Relaxed structures from a DFT study of an adlayer of Cp on Ni/Si-terminated NiSi(111)

They can include metastable forms and reference structures, such as a clean host or a free molecule. Learned potentials proposed many of the starting structures, and made any amorphous part.

A slab (C5H5Ni56Si64), relaxed in rev-vdW-DF2 with the first 68 atoms held:
130
Lattice="12.7812 0 0 -2.3901 12.0786 0 0 0 27.5" pbc="T T F"
Si 12.391 1.375 6
Si 5.402 4.395 6
Si 11.195 7.415 6
Si 4.207 10.434 6
Ni 7.761 0.351 6.214
Ni 0.773 3.371 6.214
Ni 6.566 6.391 6.214
Ni -0.422 9.41 6.214
Si 2.795 2.331 6.349
Si 8.588 5.351 6.349
Si 1.6 8.37 6.349
Si 7.393 11.39 6.349
Si 8.068 2.721 6.425
Si 1.08 5.741 6.425
Si 6.873 8.76 6.425
Si -0.115 11.78 6.425
Ni 10.09 1.681 6.56
Ni 3.102 4.701 6.56
Ni 8.895 7.721 6.56
Ni 1.907 10.74 6.56
Si 5.46 0.657 6.774
Si 11.253 3.677 6.774
Si 4.265 6.697 6.774
Si 10.058 9.716 6.774
Ni 4.741 2.824 7.511
Ni 10.534 5.844 7.511
Ni 3.546 8.863 7.511
Ni 9.339 11.883 7.511
Ni 1.213 1.257 7.78
Ni 7.007 4.277 7.78
Ni 0.018 7.296 7.78
Ni 5.811 10.316 7.78
Si 7.483 0.404 8.517
Si 0.494 3.424 8.517
Si 6.288 6.443 8.517
Si -0.701 9.463 8.517
Ni 8.646 2.4 8.731
Ni 1.658 5.42 8.731
Ni 7.451 8.439 8.731
Ni 0.463 11.459 8.731
Si 10.668 1.36 8.866
Si 3.16 1.75 8.942
Si 3.68 4.379 8.866
Si 8.953 4.77 8.942
Si 9.473 7.399 8.866
Si 1.965 7.789 8.942
Si 2.485 10.419 8.866
Si 7.758 10.809 8.942
Ni 5.182 0.71 9.077
Ni 10.975 3.73 9.077
Ni 3.987 6.749 9.077
Ni 9.78 9.769 9.077
Si 6.345 2.706 9.291
Si -0.643 5.725 9.291
Si 5.15 8.745 9.291
Si -1.838 11.765 9.291
Ni -0.167 1.853 10.028
Ni 5.627 4.873 10.028
Ni -1.362 7.892 10.028
Ni 4.432 10.912 10.028
Ni 9.087 0.286 10.296
Ni 2.099 3.305 10.296
Ni 7.892 6.325 10.296
Ni 0.903 9.345 10.296
Si 8.368 2.453 11.033
Si 1.38 5.472 11.033
Si 7.173 8.492 11.033
Si 0.185 11.512 11.033
Ni 3.731 1.424 11.221
Ni 9.525 4.445 11.247
Ni 8.333 10.488 11.216
Ni 2.522 7.484 11.255
Si 5.77 0.387 11.4
Si 11.526 3.356 11.419
Si 4.541 6.412 11.411
Si 9.831 6.81 11.413
Si 10.333 9.44 11.39
Si 11.038 0.741 11.51
Si 4.021 3.801 11.496
Ni -0.939 5.727 11.543
Si 2.847 9.85 11.456
Ni 6.05 2.749 11.569
Ni 4.86 8.791 11.582
Ni -2.099 11.793 11.587
Si 1.445 1.735 11.775
Si 7.23 4.742 11.793
Si 0.244 7.738 11.843
Si 6.056 10.783 11.793
Ni 0.691 3.907 12.518
Ni 6.483 6.921 12.537
Ni 7.703 0.893 12.555
Ni -0.549 9.941 12.614
Ni 8.715 8.309 12.812
Ni 1.765 11.452 12.799
Ni 9.954 2.288 12.86
Ni 2.951 5.386 12.863
Si 3.398 1.402 13.618
Si 9.17 4.317 13.642
Ni 10.296 6.41 13.603
Si 2.227 7.47 13.646
Si 8.064 10.389 13.621
Ni 11.622 0.395 13.747
Ni 4.51 3.5 13.723
Ni 3.331 9.554 13.683
Si 6.435 2.35 13.935
Si -0.537 5.332 13.907
Si 5.264 8.406 13.945
Si 10.631 8.736 13.912
Ni 1.074 1.722 13.96
Si 11.882 2.829 14.034
Ni 6.832 4.629 13.988
Si 4.907 5.881 14.025
Ni 5.669 10.679 13.977
Si 3.722 11.906 14.005
Ni -0.107 7.621 14.102
Si -1.406 11.563 14.111
Si 9.365 0.466 14.218
Si 2.297 3.605 14.244
Si 8.104 6.524 14.223
Si 1.132 9.75 14.188
C 10.797 9.341 15.734
C -1.052 10.583 15.78
C 0.391 10.009 15.927
C -1.122 8.182 16.17
C 0.197 8.551 16.268
H 9.845 9.455 16.27
H 11.252 7.218 16.475
H 1.032 10.569 16.623
H -1.294 11.241 16.632
H 0.995 7.921 16.664

A slab (C5H5Ni56Si64), relaxed in rev-vdW-DF2 with the first 68 atoms held:
130
Lattice="12.7812 0 0 -2.3901 12.0786 0 0 0 27.5" pbc="T T F"
Si 12.391 1.375 6
Si 5.402 4.395 6
Si 11.195 7.415 6
Si 4.207 10.434 6
Ni 7.761 0.351 6.214
Ni 0.773 3.371 6.214
Ni 6.566 6.391 6.214
Ni -0.422 9.41 6.214
Si 2.795 2.331 6.349
Si 8.588 5.351 6.349
Si 1.6 8.37 6.349
Si 7.393 11.39 6.349
Si 8.068 2.721 6.425
Si 1.08 5.741 6.425
Si 6.873 8.76 6.425
Si -0.115 11.78 6.425
Ni 10.09 1.681 6.56
Ni 3.102 4.701 6.56
Ni 8.895 7.721 6.56
Ni 1.907 10.74 6.56
Si 5.46 0.657 6.774
Si 11.253 3.677 6.774
Si 4.265 6.697 6.774
Si 10.058 9.716 6.774
Ni 4.741 2.824 7.511
Ni 10.534 5.844 7.511
Ni 3.546 8.863 7.511
Ni 9.339 11.883 7.511
Ni 1.213 1.257 7.78
Ni 7.007 4.277 7.78
Ni 0.018 7.296 7.78
Ni 5.811 10.316 7.78
Si 7.483 0.404 8.517
Si 0.494 3.424 8.517
Si 6.288 6.443 8.517
Si -0.701 9.463 8.517
Ni 8.646 2.4 8.731
Ni 1.658 5.42 8.731
Ni 7.451 8.439 8.731
Ni 0.463 11.459 8.731
Si 10.668 1.36 8.866
Si 3.16 1.75 8.942
Si 3.68 4.379 8.866
Si 8.953 4.77 8.942
Si 9.473 7.399 8.866
Si 1.965 7.789 8.942
Si 2.485 10.419 8.866
Si 7.758 10.809 8.942
Ni 5.182 0.71 9.077
Ni 10.975 3.73 9.077
Ni 3.987 6.749 9.077
Ni 9.78 9.769 9.077
Si 6.345 2.706 9.291
Si -0.643 5.725 9.291
Si 5.15 8.745 9.291
Si -1.838 11.765 9.291
Ni -0.167 1.853 10.028
Ni 5.627 4.873 10.028
Ni -1.362 7.892 10.028
Ni 4.432 10.912 10.028
Ni 9.087 0.286 10.296
Ni 2.099 3.305 10.296
Ni 7.892 6.325 10.296
Ni 0.903 9.345 10.296
Si 8.368 2.453 11.033
Si 1.38 5.472 11.033
Si 7.173 8.492 11.033
Si 0.185 11.512 11.033
Ni 3.713 1.418 11.221
Ni 9.523 4.427 11.225
Ni 2.551 7.453 11.195
Si 5.695 0.333 11.432
Si 11.538 3.369 11.397
Si 4.548 6.396 11.397
Si 9.856 6.771 11.412
Si 10.306 9.444 11.428
Ni 8.306 10.518 11.432
Si 4.029 3.79 11.49
Si 2.8 9.829 11.529
Si 11.086 0.75 11.567
Ni 6.044 2.727 11.566
Ni -0.917 5.738 11.566
Ni 4.839 8.777 11.582
Si 1.431 1.759 11.744
Si 5.989 10.764 11.745
Ni -2.075 11.799 11.715
Si 7.231 4.726 11.796
Si 0.285 7.728 11.751
Ni 7.644 0.877 12.514
Ni 0.692 3.942 12.532
Ni 6.473 6.897 12.516
Ni -0.496 9.861 12.506
Ni 9.94 2.319 12.828
Ni 2.971 5.367 12.846
Ni 8.71 8.243 12.751
Ni 1.649 11.381 12.963
Si 3.423 1.457 13.597
Si 9.183 4.351 13.628
Ni 10.299 6.436 13.648
Si 2.232 7.406 13.588
Ni 4.523 3.51 13.738
Ni 3.286 9.525 13.747
Si 9.367 0.331 13.893
Ni 1.076 1.786 13.896
Si 6.437 2.341 13.945
Ni -0.124 7.598 13.928
Si 10.685 8.718 13.905
Si -0.835 11.646 13.878
Ni 11.581 0.625 14.001
Si 11.864 2.938 13.996
Ni 6.849 4.624 13.999
Si -0.545 5.366 13.979
Si 4.924 5.869 14.022
Si 5.21 8.363 13.954
Si 7.72 9.858 13.969
Ni 5.571 10.636 13.951
Si 3.673 11.913 14.055
Si 2.297 3.649 14.267
Si 8.102 6.533 14.255
Si 1.092 9.479 14.358
C 10.276 9.785 15.451
C 8.785 10.212 15.575
C -1.646 11.077 15.555
C 12.527 0.099 15.825
C 8.824 11.691 15.848
H 0.048 1.013 16.338
H 10.529 9.112 16.289
H -0.883 11.013 16.349
H 10.415 0.108 16.404
H 8.277 9.664 16.389

A slab (C10H10Ni56Si64), relaxed in rev-vdW-DF2 with the first 68 atoms held:
140
Lattice="12.7812 0 0 -2.3901 12.0786 0 0 0 27.5" pbc="T T F"
Si 12.391 1.375 6
Si 5.402 4.395 6
Si 11.195 7.415 6
Si 4.207 10.434 6
Ni 7.761 0.351 6.214
Ni 0.773 3.371 6.214
Ni 6.566 6.391 6.214
Ni -0.422 9.41 6.214
Si 2.795 2.331 6.349
Si 8.588 5.351 6.349
Si 1.6 8.37 6.349
Si 7.393 11.39 6.349
Si 8.068 2.721 6.425
Si 1.08 5.741 6.425
Si 6.873 8.76 6.425
Si -0.115 11.78 6.425
Ni 10.09 1.681 6.56
Ni 3.102 4.701 6.56
Ni 8.895 7.721 6.56
Ni 1.907 10.74 6.56
Si 5.46 0.657 6.774
Si 11.253 3.677 6.774
Si 4.265 6.697 6.774
Si 10.058 9.716 6.774
Ni 4.741 2.824 7.511
Ni 10.534 5.844 7.511
Ni 3.546 8.863 7.511
Ni 9.339 11.883 7.511
Ni 1.213 1.257 7.78
Ni 7.007 4.277 7.78
Ni 0.018 7.296 7.78
Ni 5.811 10.316 7.78
Si 7.483 0.404 8.517
Si 0.494 3.424 8.517
Si 6.288 6.443 8.517
Si -0.701 9.463 8.517
Ni 8.646 2.4 8.731
Ni 1.658 5.42 8.731
Ni 7.451 8.439 8.731
Ni 0.463 11.459 8.731
Si 10.668 1.36 8.866
Si 3.16 1.75 8.942
Si 3.68 4.379 8.866
Si 8.953 4.77 8.942
Si 9.473 7.399 8.866
Si 1.965 7.789 8.942
Si 2.485 10.419 8.866
Si 7.758 10.809 8.942
Ni 5.182 0.71 9.077
Ni 10.975 3.73 9.077
Ni 3.987 6.749 9.077
Ni 9.78 9.769 9.077
Si 6.345 2.706 9.291
Si -0.643 5.725 9.291
Si 5.15 8.745 9.291
Si -1.838 11.765 9.291
Ni -0.167 1.853 10.028
Ni 5.627 4.873 10.028
Ni -1.362 7.892 10.028
Ni 4.432 10.912 10.028
Ni 9.087 0.286 10.296
Ni 2.099 3.305 10.296
Ni 7.892 6.325 10.296
Ni 0.903 9.345 10.296
Si 8.368 2.453 11.033
Si 1.38 5.472 11.033
Si 7.173 8.492 11.033
Si 0.185 11.512 11.033
Ni 3.739 1.429 11.222
Ni 9.517 4.47 11.247
Ni 2.544 7.468 11.221
Ni 8.322 10.508 11.246
Si 5.731 0.362 11.39
Si 11.565 3.422 11.394
Si 4.053 3.759 11.445
Si 4.536 6.401 11.389
Si 10.37 9.461 11.395
Si 2.858 9.799 11.446
Si 11.028 0.804 11.462
Si 9.833 6.843 11.462
Ni 6.081 2.711 11.559
Ni -0.93 5.782 11.583
Ni 4.886 8.75 11.559
Ni -2.125 11.821 11.584
Si 1.458 1.725 11.793
Si 7.238 4.74 11.82
Si 0.262 7.764 11.793
Si 6.043 10.779 11.82
Ni 7.632 0.893 12.614
Ni 0.717 3.905 12.551
Ni 6.438 6.933 12.614
Ni -0.478 9.944 12.552
Ni 9.961 2.429 12.798
Ni 2.941 5.262 12.815
Ni 8.765 8.467 12.8
Ni 1.747 11.301 12.816
Si 3.441 1.286 13.625
Si 9.214 4.48 13.63
Si 2.244 7.325 13.624
Si 8.022 10.52 13.629
Ni 11.521 0.514 13.692
Ni 4.628 3.357 13.657
Ni 10.325 6.552 13.692
Ni 3.435 9.395 13.657
Si -0.524 5.39 13.947
Si 4.824 5.733 13.925
Si -1.719 11.429 13.947
Si 3.63 11.769 13.928
Ni 1.071 1.618 13.981
Si 11.92 2.868 14.014
Ni -0.125 7.657 13.981
Si 10.724 8.906 14.014
Si 6.769 2.494 14.062
Ni 6.902 4.739 14.063
Si 5.581 8.536 14.062
Ni 5.711 10.78 14.065
Si 9.329 0.764 14.193
Si 2.393 3.474 14.218
Si 8.133 6.799 14.195
Si 1.199 9.512 14.218
C 6.211 0.316 15.747
C 5.007 6.363 15.743
C 7.125 1.573 15.77
C 5.931 7.613 15.769
C 8.581 1.033 15.931
C 7.382 7.061 15.933
C 5.888 5.218 16.174
C 4.713 11.256 16.176
H 5.268 0.415 16.303
C 7.202 5.601 16.271
H 4.062 6.469 16.293
C 6.023 11.652 16.274
H 5.488 4.247 16.466
H 4.323 10.283 16.475
H 9.206 1.608 16.628
H 6.872 2.238 16.614
H 8.009 7.627 16.637
H 5.682 8.279 16.614
H 8.011 4.976 16.654
H 6.839 11.034 16.653

A slab (C10H10Ni56Si64), relaxed in rev-vdW-DF2 with the first 68 atoms held:
140
Lattice="12.7812 0 0 -2.3901 12.0786 0 0 0 27.5" pbc="T T F"
Si 12.391 1.375 6
Si 5.402 4.395 6
Si 11.195 7.415 6
Si 4.207 10.434 6
Ni 7.761 0.351 6.214
Ni 0.773 3.371 6.214
Ni 6.566 6.391 6.214
Ni -0.422 9.41 6.214
Si 2.795 2.331 6.349
Si 8.588 5.351 6.349
Si 1.6 8.37 6.349
Si 7.393 11.39 6.349
Si 8.068 2.721 6.425
Si 1.08 5.741 6.425
Si 6.873 8.76 6.425
Si -0.115 11.78 6.425
Ni 10.09 1.681 6.56
Ni 3.102 4.701 6.56
Ni 8.895 7.721 6.56
Ni 1.907 10.74 6.56
Si 5.46 0.657 6.774
Si 11.253 3.677 6.774
Si 4.265 6.697 6.774
Si 10.058 9.716 6.774
Ni 4.741 2.824 7.511
Ni 10.534 5.844 7.511
Ni 3.546 8.863 7.511
Ni 9.339 11.883 7.511
Ni 1.213 1.257 7.78
Ni 7.007 4.277 7.78
Ni 0.018 7.296 7.78
Ni 5.811 10.316 7.78
Si 7.483 0.404 8.517
Si 0.494 3.424 8.517
Si 6.288 6.443 8.517
Si -0.701 9.463 8.517
Ni 8.646 2.4 8.731
Ni 1.658 5.42 8.731
Ni 7.451 8.439 8.731
Ni 0.463 11.459 8.731
Si 10.668 1.36 8.866
Si 3.16 1.75 8.942
Si 3.68 4.379 8.866
Si 8.953 4.77 8.942
Si 9.473 7.399 8.866
Si 1.965 7.789 8.942
Si 2.485 10.419 8.866
Si 7.758 10.809 8.942
Ni 5.182 0.71 9.077
Ni 10.975 3.73 9.077
Ni 3.987 6.749 9.077
Ni 9.78 9.769 9.077
Si 6.345 2.706 9.291
Si -0.643 5.725 9.291
Si 5.15 8.745 9.291
Si -1.838 11.765 9.291
Ni -0.167 1.853 10.028
Ni 5.627 4.873 10.028
Ni -1.362 7.892 10.028
Ni 4.432 10.912 10.028
Ni 9.087 0.286 10.296
Ni 2.099 3.305 10.296
Ni 7.892 6.325 10.296
Ni 0.903 9.345 10.296
Si 8.368 2.453 11.033
Si 1.38 5.472 11.033
Si 7.173 8.492 11.033
Si 0.185 11.512 11.033
Ni 9.521 4.47 11.246
Ni 2.542 7.469 11.22
Ni 8.335 10.481 11.238
Ni 3.726 1.45 11.284
Si 5.733 0.348 11.415
Si 11.017 0.78 11.427
Si 11.527 3.413 11.389
Si 4.047 3.812 11.386
Si 4.565 6.441 11.379
Si 10.361 9.419 11.405
Ni 6.053 2.72 11.549
Si 9.857 6.799 11.487
Si 2.851 9.809 11.519
Ni -2.135 11.775 11.542
Ni -0.898 5.763 11.598
Ni 4.891 8.779 11.587
Si 1.436 1.697 11.843
Si 7.255 4.721 11.841
Si 0.261 7.778 11.778
Si 6.038 10.794 11.776
Ni 7.68 0.881 12.517
Ni -0.483 9.953 12.54
Ni 0.649 3.897 12.615
Ni 6.466 6.917 12.613
Ni 9.913 2.311 12.821
Ni 2.937 5.356 12.764
Ni 8.761 8.39 12.804
Ni 1.78 11.383 12.867
Ni 11.495 0.398 13.617
Ni 4.507 3.406 13.569
Si 9.251 4.418 13.644
Si 2.249 7.398 13.628
Si 7.97 10.404 13.625
Si 3.38 1.355 13.667
Ni 10.436 6.469 13.727
Ni 3.455 9.463 13.749
Si 6.464 2.33 13.904
Si 11.826 2.724 13.922
Si 4.851 5.724 13.908
Si -1.734 11.38 13.905
Ni -0.1 7.772 13.958
Si 10.698 8.867 14.02
Ni 5.669 10.782 13.967
Si 3.711 11.902 14.039
Ni 1.07 1.576 14.102
Ni 6.889 4.605 14.078
Si -0.176 5.546 14.104
Si 5.629 8.549 14.101
Si 9.308 0.568 14.238
Si 2.341 3.678 14.186
Si 8.187 6.681 14.189
Si 1.204 9.595 14.229
C 11.997 3.334 15.744
C 5.022 6.34 15.729
C 0.166 4.561 15.777
C 5.983 7.563 15.767
C 1.602 3.962 15.926
C 7.415 6.96 15.919
C 0.055 2.169 16.2
C 5.862 5.17 16.173
C 1.379 2.513 16.292
H 11.042 3.47 16.271
C 7.187 5.511 16.271
H 4.076 6.485 16.269
H 12.414 1.21 16.498
H 5.441 4.205 16.458
H 2.245 4.52 16.624
H -0.06 5.227 16.627
H 8.06 7.511 16.619
H 5.756 8.226 16.619
H 2.168 1.867 16.679
H 7.973 4.861 16.658

A slab (C15H15Ni56Si64), relaxed in rev-vdW-DF2 with the first 68 atoms held:
150
Lattice="12.7812 0 0 -2.3901 12.0786 0 0 0 27.5" pbc="T T F"
Si 12.391 1.375 6
Si 5.402 4.395 6
Si 11.195 7.415 6
Si 4.207 10.434 6
Ni 7.761 0.351 6.214
Ni 0.773 3.371 6.214
Ni 6.566 6.391 6.214
Ni -0.422 9.41 6.214
Si 2.795 2.331 6.349
Si 8.588 5.351 6.349
Si 1.6 8.37 6.349
Si 7.393 11.39 6.349
Si 8.068 2.721 6.425
Si 1.08 5.741 6.425
Si 6.873 8.76 6.425
Si -0.115 11.78 6.425
Ni 10.09 1.681 6.56
Ni 3.102 4.701 6.56
Ni 8.895 7.721 6.56
Ni 1.907 10.74 6.56
Si 5.46 0.657 6.774
Si 11.253 3.677 6.774
Si 4.265 6.697 6.774
Si 10.058 9.716 6.774
Ni 4.741 2.824 7.511
Ni 10.534 5.844 7.511
Ni 3.546 8.863 7.511
Ni 9.339 11.883 7.511
Ni 1.213 1.257 7.78
Ni 7.007 4.277 7.78
Ni 0.018 7.296 7.78
Ni 5.811 10.316 7.78
Si 7.483 0.404 8.517
Si 0.494 3.424 8.517
Si 6.288 6.443 8.517
Si -0.701 9.463 8.517
Ni 8.646 2.4 8.731
Ni 1.658 5.42 8.731
Ni 7.451 8.439 8.731
Ni 0.463 11.459 8.731
Si 10.668 1.36 8.866
Si 3.16 1.75 8.942
Si 3.68 4.379 8.866
Si 8.953 4.77 8.942
Si 9.473 7.399 8.866
Si 1.965 7.789 8.942
Si 2.485 10.419 8.866
Si 7.758 10.809 8.942
Ni 5.182 0.71 9.077
Ni 10.975 3.73 9.077
Ni 3.987 6.749 9.077
Ni 9.78 9.769 9.077
Si 6.345 2.706 9.291
Si -0.643 5.725 9.291
Si 5.15 8.745 9.291
Si -1.838 11.765 9.291
Ni -0.167 1.853 10.028
Ni 5.627 4.873 10.028
Ni -1.362 7.892 10.028
Ni 4.432 10.912 10.028
Ni 9.087 0.286 10.296
Ni 2.099 3.305 10.296
Ni 7.892 6.325 10.296
Ni 0.903 9.345 10.296
Si 8.368 2.453 11.033
Si 1.38 5.472 11.033
Si 7.173 8.492 11.033
Si 0.185 11.512 11.033
Ni 3.737 1.429 11.229
Ni 9.543 4.472 11.27
Ni 2.537 7.492 11.264
Ni 8.327 10.506 11.25
Si 5.753 0.386 11.377
Si 11.564 3.389 11.403
Si 4.522 6.394 11.421
Si 9.832 6.841 11.409
Si 10.343 9.459 11.39
Si 2.866 9.822 11.412
Si 11.051 0.764 11.494
Si 4.044 3.769 11.483
Ni 6.085 2.724 11.566
Ni -0.936 5.75 11.552
Ni 4.886 8.751 11.564
Ni -2.092 11.801 11.601
Si 7.26 4.728 11.729
Si 1.448 1.739 11.776
Si 0.268 7.738 11.846
Si 6.058 10.781 11.817
Ni 0.716 3.907 12.539
Ni 7.65 0.888 12.615
Ni 6.431 6.915 12.594
Ni -0.529 9.928 12.611
Ni 9.97 2.375 12.803
Ni 8.712 8.374 12.798
Ni 1.748 11.367 12.763
Ni 2.954 5.308 12.855
Si 3.42 1.315 13.635
Ni 10.275 6.428 13.596
Ni 3.414 9.424 13.609
Si 8.042 10.472 13.639
Ni 11.635 0.432 13.734
Ni 4.632 3.353 13.701
Si 9.148 4.385 13.654
Si 2.233 7.387 13.659
Ni 6.861 4.677 13.878
Si -0.541 5.348 13.903
Si 10.636 8.744 13.916
Si 3.628 11.78 13.929
Ni 1.092 1.725 13.962
Si 11.905 2.836 14.027
Si 4.841 5.692 14.046
Si 5.593 8.563 13.987
Ni 5.707 10.791 14.039
Si 6.784 2.474 14.082
Ni -0.113 7.614 14.089
Si -1.34 11.58 14.097
Si 9.395 0.709 14.2
Si 2.407 3.541 14.235
Si 8.079 6.684 14.229
Si 1.202 9.679 14.178
C 5.901 7.721 15.722
C 10.821 9.366 15.733
C 6.222 0.32 15.752
C 7.169 1.556 15.773
C 4.973 6.482 15.832
C -0.995 10.585 15.761
C 8.614 0.983 15.931
C 0.437 9.977 15.911
C 7.335 7.157 15.963
H 3.974 6.714 16.233
C -1.124 8.195 16.184
C 4.701 11.24 16.167
H 5.289 0.447 16.321
C 0.202 8.53 16.274
H 9.878 9.517 16.277
C 6.021 11.605 16.264
H 4.294 10.268 16.446
H 11.231 7.236 16.48
H 7.994 7.875 16.479
H 5.662 8.449 16.52
H 9.242 1.539 16.642
H 6.933 2.232 16.613
C 5.782 5.511 16.643
H 1.078 10.528 16.614
H 6.822 10.963 16.634
H -1.215 11.251 16.613
C 7.075 5.885 16.721
H 0.986 7.877 16.661
H 5.367 4.583 17.041
H 7.87 5.307 17.199

A slab (C15H15Ni56Si64), relaxed in rev-vdW-DF2 with the first 68 atoms held:
150
Lattice="12.7812 0 0 -2.3901 12.0786 0 0 0 27.5" pbc="T T F"
Si 12.391 1.375 6
Si 5.402 4.395 6
Si 11.195 7.415 6
Si 4.207 10.434 6
Ni 7.761 0.351 6.214
Ni 0.773 3.371 6.214
Ni 6.566 6.391 6.214
Ni -0.422 9.41 6.214
Si 2.795 2.331 6.349
Si 8.588 5.351 6.349
Si 1.6 8.37 6.349
Si 7.393 11.39 6.349
Si 8.068 2.721 6.425
Si 1.08 5.741 6.425
Si 6.873 8.76 6.425
Si -0.115 11.78 6.425
Ni 10.09 1.681 6.56
Ni 3.102 4.701 6.56
Ni 8.895 7.721 6.56
Ni 1.907 10.74 6.56
Si 5.46 0.657 6.774
Si 11.253 3.677 6.774
Si 4.265 6.697 6.774
Si 10.058 9.716 6.774
Ni 4.741 2.824 7.511
Ni 10.534 5.844 7.511
Ni 3.546 8.863 7.511
Ni 9.339 11.883 7.511
Ni 1.213 1.257 7.78
Ni 7.007 4.277 7.78
Ni 0.018 7.296 7.78
Ni 5.811 10.316 7.78
Si 7.483 0.404 8.517
Si 0.494 3.424 8.517
Si 6.288 6.443 8.517
Si -0.701 9.463 8.517
Ni 8.646 2.4 8.731
Ni 1.658 5.42 8.731
Ni 7.451 8.439 8.731
Ni 0.463 11.459 8.731
Si 10.668 1.36 8.866
Si 3.16 1.75 8.942
Si 3.68 4.379 8.866
Si 8.953 4.77 8.942
Si 9.473 7.399 8.866
Si 1.965 7.789 8.942
Si 2.485 10.419 8.866
Si 7.758 10.809 8.942
Ni 5.182 0.71 9.077
Ni 10.975 3.73 9.077
Ni 3.987 6.749 9.077
Ni 9.78 9.769 9.077
Si 6.345 2.706 9.291
Si -0.643 5.725 9.291
Si 5.15 8.745 9.291
Si -1.838 11.765 9.291
Ni -0.167 1.853 10.028
Ni 5.627 4.873 10.028
Ni -1.362 7.892 10.028
Ni 4.432 10.912 10.028
Ni 9.087 0.286 10.296
Ni 2.099 3.305 10.296
Ni 7.892 6.325 10.296
Ni 0.903 9.345 10.296
Si 8.368 2.453 11.033
Si 1.38 5.472 11.033
Si 7.173 8.492 11.033
Si 0.185 11.512 11.033
Ni 8.334 10.489 11.228
Ni 3.749 1.453 11.269
Ni 9.525 4.473 11.265
Ni 2.534 7.488 11.25
Si 5.772 0.371 11.402
Si 11.511 3.376 11.42
Si 4.039 3.823 11.41
Si 4.551 6.441 11.389
Si 9.853 6.804 11.413
Si 10.351 9.446 11.377
Si 11.031 0.75 11.483
Si 2.867 9.825 11.494
Ni 6.052 2.731 11.552
Ni -0.908 5.733 11.565
Ni 4.896 8.783 11.602
Ni -2.099 11.784 11.566
Si 1.466 1.71 11.73
Si 7.255 4.72 11.847
Si 0.264 7.763 11.817
Si 6.046 10.8 11.777
Ni 7.703 0.892 12.541
Ni 0.637 3.9 12.595
Ni 6.459 6.91 12.611
Ni -0.533 9.95 12.615
Ni 2.921 5.36 12.797
Ni 8.736 8.351 12.763
Ni 1.787 11.438 12.803
Ni 9.943 2.292 12.855
Ni 4.484 3.416 13.599
Ni 10.402 6.408 13.61
Si 2.249 7.457 13.639
Si 8.017 10.379 13.634
Ni 11.622 0.339 13.701
Si 3.359 1.372 13.653
Si 9.222 4.372 13.662
Ni 3.451 9.497 13.733
Ni 1.071 1.665 13.881
Si 6.448 2.335 13.905
Si 4.843 5.731 13.919
Si 10.616 8.765 13.93
Si 11.83 2.677 14.047
Si -0.203 5.548 13.989
Ni -0.087 7.776 14.038
Ni 5.69 10.792 13.961
Si 3.721 11.9 14.029
Ni 6.876 4.602 14.09
Si 5.65 8.569 14.09
Si -1.397 11.539 14.079
Si 9.396 0.527 14.236
Si 2.288 3.673 14.227
Si 8.189 6.664 14.18
Si 1.21 9.772 14.199
C 0.11 4.708 15.723
C 5.026 6.364 15.733
C 11.966 3.466 15.834
C 5.992 7.582 15.755
C 10.818 9.389 15.752
C -1.016 10.624 15.771
C 7.423 6.973 15.911
C 0.429 10.05 15.93
C 1.546 4.146 15.961
H 10.968 3.694 16.238
C 5.859 5.196 16.196
C -1.095 8.231 16.169
C 7.185 5.53 16.288
H 4.081 6.52 16.274
C 0.224 8.595 16.266
H 9.884 9.516 16.318
H 11.278 7.258 16.446
H 5.432 4.238 16.494
H 2.205 4.864 16.477
H -0.13 5.436 16.521
C -0.002 2.494 16.638
H 8.064 7.531 16.61
H 1.026 7.953 16.637
H 5.771 8.251 16.605
H 1.059 10.607 16.639
H -1.254 11.302 16.609
C 1.291 2.871 16.715
H 7.969 4.88 16.681
H 12.368 1.563 17.033
H 2.088 2.294 17.19
